Relaxed structures: P21/m MoTe2(001) on P63/mmc Hf(10-10)

3 cells of MoTe2(001) on 4 of Hf(10-10), with [100] along [1-210]; the film is strained by +0.5% and −4.3% in the plane and +3.1% along its normal. The learned potential PET-MAD placed the film on the substrate, for up to three pairs of terminations. DFT then relaxed up to 6 Å on each side of the interface, with the rest of the substrate held and the rest of the film rigid, and the same atoms of each slab alone.

The interface (40 Hf, 12 Mo and 24 Te atoms), relaxed in r2SCAN+rVV10:
76
Lattice="6.3655 0 0 0 10.0441 0 0 0 38.4" pbc="T T F"
Hf 3.165 3.772 6.647
Hf 6.348 3.772 6.647
Hf 3.165 8.793 6.647
Hf 6.348 8.793 6.647
Hf 1.576 1.257 7.537
Hf 4.759 1.257 7.537
Hf 1.576 6.279 7.537
Hf 4.759 6.279 7.537
Hf 1.582 3.771 9.316
Hf 4.765 3.771 9.316
Hf 1.582 8.793 9.316
Hf 4.765 8.793 9.316
Hf 3.175 1.257 10.261
Hf 6.357 1.257 10.261
Hf 3.175 6.279 10.261
Hf 6.357 6.279 10.261
Hf 0 3.767 12.088
Hf 3.183 3.767 12.088
Hf 0 8.789 12.088
Hf 3.183 8.789 12.088
Hf 1.591 1.255 13.007
Hf 4.774 1.255 13.007
Hf 1.591 6.278 13.007
Hf 4.774 6.278 13.007
Hf 1.576 3.744 14.849
Hf 4.769 3.786 14.827
Hf 4.768 8.769 14.832
Hf 1.578 8.811 14.851
Hf 3.229 1.256 15.771
Hf 6.311 1.252 15.767
Hf 0.016 6.279 15.788
Hf 3.161 6.277 15.769
Hf 3.157 3.785 17.525
Hf 3.155 8.77 17.529
Hf 6.311 3.744 17.578
Hf 6.313 8.807 17.605
Hf 1.561 1.255 18.288
Hf 4.841 6.269 18.441
Hf 1.489 6.264 18.51
Hf 4.808 1.252 18.59
Te 3.095 4.516 20.366
Te 3.096 7.975 20.367
Te 2.849 1.223 20.745
Te 6.252 2.935 20.892
Te 6.252 9.552 20.878
Te 6.221 6.246 21.03
Mo 2.308 6.246 22.353
Mo 4.739 1.222 22.544
Mo 2.295 3.12 22.507
Mo 2.295 9.371 22.506
Mo 4.657 4.607 22.571
Mo 4.657 7.882 22.573
Te 0.831 1.223 23.973
Te 0.71 4.634 24.054
Te 0.711 7.858 24.054
Te 3.998 2.9 24.547
Te 3.887 6.244 24.541
Te 3.998 9.589 24.547
Te 0.186 2.898 27.707
Te 0.186 6.247 27.707
Te 0.186 9.595 27.707
Te 3.352 1.224 28.294
Te 3.352 4.572 28.294
Te 3.352 7.92 28.294
Mo 0.884 1.223 29.689
Mo 0.884 4.571 29.689
Mo 0.884 7.919 29.689
Mo 4.948 2.894 29.88
Mo 4.948 6.242 29.88
Mo 4.948 9.59 29.88
Te 2.478 2.893 31.292
Te 2.478 6.241 31.292
Te 2.478 9.589 31.292
Te 5.649 1.22 31.856
Te 5.649 4.568 31.856
Te 5.649 7.916 31.856

The strained slab of P21/m MoTe2(001) alone (12 Mo and 24 Te atoms), relaxed in r2SCAN+rVV10:
36
Lattice="6.3655 0 0 0 10.0441 0 0 0 25.6" pbc="T T F"
Te 2.891 1.22 7.093
Te 2.891 4.568 7.093
Te 2.892 7.916 7.093
Te 6.122 2.894 7.654
Te 6.122 6.242 7.654
Te 6.122 9.59 7.654
Mo 2.206 2.894 9.073
Mo 2.206 6.243 9.073
Mo 2.206 9.589 9.073
Mo 4.533 1.221 9.241
Mo 4.533 4.568 9.241
Mo 4.533 7.916 9.24
Te 0.619 1.22 10.651
Te 0.619 4.568 10.65
Te 0.618 7.916 10.651
Te 3.84 2.894 11.224
Te 3.841 6.242 11.224
Te 3.841 9.591 11.224
Te 0.005 2.895 14.296
Te 0.005 6.243 14.296
Te 0.005 9.591 14.296
Te 3.171 1.221 14.883
Te 3.171 4.569 14.883
Te 3.171 7.917 14.883
Mo 0.703 1.219 16.278
Mo 0.703 4.567 16.278
Mo 0.703 7.915 16.278
Mo 4.767 2.89 16.469
Mo 4.767 6.238 16.469
Mo 4.767 9.586 16.469
Te 2.297 2.889 17.881
Te 2.297 6.237 17.881
Te 2.297 9.585 17.881
Te 5.468 1.216 18.445
Te 5.468 4.564 18.445
Te 5.468 7.912 18.445

The interface (40 Hf, 12 Mo and 24 Te atoms), relaxed in r2SCAN+rVV10:
76
Lattice="6.3655 0 0 0 10.0441 0 0 0 38.4" pbc="T T F"
Hf 3.165 3.772 6.649
Hf 6.348 3.772 6.649
Hf 3.165 8.793 6.649
Hf 6.348 8.793 6.649
Hf 1.576 1.257 7.54
Hf 4.759 1.257 7.54
Hf 1.576 6.279 7.54
Hf 4.759 6.279 7.54
Hf 1.582 3.771 9.319
Hf 4.765 3.771 9.319
Hf 1.582 8.793 9.319
Hf 4.765 8.793 9.319
Hf 3.175 1.257 10.264
Hf 6.357 1.257 10.264
Hf 3.175 6.279 10.264
Hf 6.357 6.279 10.264
Hf 0 3.767 12.091
Hf 3.183 3.767 12.091
Hf 0 8.789 12.091
Hf 3.183 8.789 12.091
Hf 1.591 1.255 13.009
Hf 4.774 1.255 13.009
Hf 1.591 6.278 13.009
Hf 4.774 6.278 13.009
Hf 1.598 3.747 14.835
Hf 1.595 8.81 14.828
Hf 4.787 3.791 14.857
Hf 4.79 8.767 14.852
Hf 3.206 1.256 15.769
Hf 6.35 1.26 15.791
Hf 0.055 6.273 15.767
Hf 3.134 6.282 15.773
Hf 3.214 3.749 17.532
Hf 3.209 8.81 17.527
Hf 0.059 3.787 17.62
Hf 0.057 8.769 17.571
Hf 4.803 6.28 18.28
Hf 1.529 1.248 18.444
Hf 4.883 1.239 18.513
Hf 1.559 6.283 18.588
Te 3.28 2.943 20.37
Te 3.282 9.527 20.37
Te 3.521 6.237 20.74
Te 0.124 4.519 20.872
Te 0.125 7.947 20.912
Te 0.156 1.214 21.034
Mo 4.069 1.216 22.354
Mo 4.082 4.344 22.503
Mo 1.64 6.234 22.548
Mo 4.08 8.126 22.509
Mo 1.72 2.85 22.576
Mo 1.72 9.617 22.576
Te 5.548 6.232 23.978
Te 5.666 2.829 24.051
Te 5.667 9.644 24.053
Te 2.49 1.213 24.545
Te 2.382 4.556 24.55
Te 2.382 7.912 24.554
Te 6.181 1.216 27.712
Te 6.181 4.565 27.712
Te 6.181 7.913 27.712
Te 3.004 2.886 28.308
Te 3.004 6.234 28.308
Te 3.004 9.582 28.308
Mo 5.481 2.889 29.693
Mo 5.481 6.237 29.693
Mo 5.481 9.585 29.693
Mo 1.414 1.214 29.892
Mo 1.414 4.561 29.892
Mo 1.414 7.91 29.892
Te 3.884 1.213 31.298
Te 3.884 4.561 31.298
Te 3.884 7.909 31.298
Te 0.708 2.889 31.868
Te 0.708 6.237 31.868
Te 0.708 9.585 31.868

The strained slab of P21/m MoTe2(001) alone (12 Mo and 24 Te atoms), relaxed in r2SCAN+rVV10:
36
Lattice="6.3655 0 0 0 10.0441 0 0 0 25.6" pbc="T T F"
Te 4.745 2.9 7.097
Te 4.745 6.248 7.097
Te 4.745 9.596 7.097
Te 1.506 1.226 7.656
Te 1.506 4.574 7.656
Te 1.506 7.922 7.656
Mo 5.426 1.226 9.081
Mo 5.426 4.574 9.081
Mo 5.426 7.922 9.081
Mo 3.098 2.9 9.239
Mo 3.098 6.248 9.239
Mo 3.098 9.596 9.239
Te 0.654 2.9 10.655
Te 0.654 6.248 10.655
Te 0.654 9.596 10.655
Te 3.771 1.226 11.227
Te 3.771 4.574 11.227
Te 3.771 7.922 11.227
Te 0.005 1.229 14.286
Te 0.005 4.577 14.286
Te 0.005 7.926 14.286
Te 3.194 2.899 14.881
Te 3.194 6.247 14.881
Te 3.194 9.595 14.881
Mo 5.671 2.902 16.267
Mo 5.671 6.25 16.267
Mo 5.671 9.598 16.267
Mo 1.604 1.226 16.466
Mo 1.604 4.574 16.466
Mo 1.604 7.923 16.466
Te 4.074 1.226 17.872
Te 4.074 4.574 17.872
Te 4.074 7.922 17.872
Te 0.898 2.902 18.441
Te 0.898 6.25 18.441
Te 0.898 9.598 18.441
